Relaxed surfaces of CaLuF5 (C2/c)

Miller indices refer to the conventional cell with roughly a = 9.5 Å, b = 6.8 Å, c = 8.1 Å, beta = 115.2°. A slab's termination, or an adsorbate's site, needn't be the most stable one. Unless it was free, the lattice is the bulk crystal's, which may come from another functional.

A (11-2) slab (6 Ca, 30 F and 6 Lu atoms), relaxed in r2SCAN:
42
Lattice="5.8379 0 0 -0.8758 11.6519 0 0 0 24.9465" pbc="T T F"
F 1.14 1.341 7.674
F 3.699 10.224 7.816
F 0.947 4.414 8.484
F 3.959 7.32 8.638
Lu 5.805 0.003 8.768
F 4.152 1.329 8.879
F 3.857 4.354 8.934
F 0.682 10.23 8.938
Ca 2.372 2.639 9.03
Lu 5.34 5.799 9.023
Ca 2.465 8.973 9.221
F 0.954 7.217 9.699
F 0.957 1.144 10.381
F 3.905 10.534 10.406
F 5.219 5.517 11.095
F 2.794 3.018 11.262
F 2.167 8.789 11.593
F 2.469 5.721 12.318
F 4.979 8.589 12.331
Ca 0.769 7.125 12.366
Lu 4.013 4.323 12.473
Lu 3.575 10.149 12.473
F 3.046 0.056 12.615
Ca 1.418 1.52 12.581
F 5.556 2.924 12.629
F -0.855 11.508 13.354
F 5.232 5.628 13.685
F 2.806 3.128 13.852
F 3.245 9.763 14.54
F 1.231 7.502 14.566
F 1.234 1.428 15.247
Ca 4.685 11.324 15.726
Lu 2.685 2.846 15.923
Ca -0.184 6.007 15.916
F 4.168 4.291 16.013
F 0.629 10.068 16.008
F 3.874 7.316 16.067
Lu 2.221 8.642 16.178
F 4.067 1.325 16.309
F 1.241 4.231 16.463
F 3.45 10.073 17.131
F 1.048 7.304 17.272

A (11-2) slab with CO added as an adsorbate (1 C, 6 Ca, 30 F, 6 Lu and 1 O atoms), relaxed in r2SCAN with the first 28 atoms held:
44
Lattice="5.8379 0 0 -0.8758 11.6519 0 0 0 24.9465" pbc="T T F"
F 1.14 1.341 6.424
F 3.699 10.224 6.566
F 0.947 4.414 7.234
F 3.959 7.32 7.388
Lu 5.805 0.003 7.518
F 4.152 1.329 7.629
F 3.857 4.354 7.684
F 0.682 10.23 7.688
Ca 2.372 2.639 7.78
Lu 5.34 5.799 7.773
Ca 2.465 8.973 7.971
F 0.954 7.217 8.449
F 0.957 1.144 9.131
F 3.905 10.534 9.156
F 5.219 5.517 9.845
F 2.794 3.018 10.012
F 2.167 8.789 10.343
F 2.469 5.721 11.068
Ca 0.769 7.125 11.116
F 4.979 8.589 11.081
Lu 4.013 4.323 11.223
Lu 3.575 10.149 11.223
Ca 1.418 1.52 11.331
F 3.046 0.056 11.365
F 5.556 2.924 11.379
F -0.855 11.508 12.104
F 5.232 5.628 12.435
F 2.806 3.128 12.602
F 1.219 7.534 13.318
F 3.244 9.761 13.291
F 1.257 1.408 13.999
Ca 4.692 11.324 14.445
Lu 2.68 2.849 14.7
Ca -0.194 6.018 14.661
F 4.148 4.315 14.846
F 3.88 7.348 14.836
F 0.633 10.09 14.817
Lu 2.218 8.656 14.935
F 4.138 1.346 14.976
F 1.223 4.27 15.137
F 3.431 10.111 15.886
F 1.049 7.311 16.029
C 2.245 1.826 17.109
O 2.129 1.266 18.072
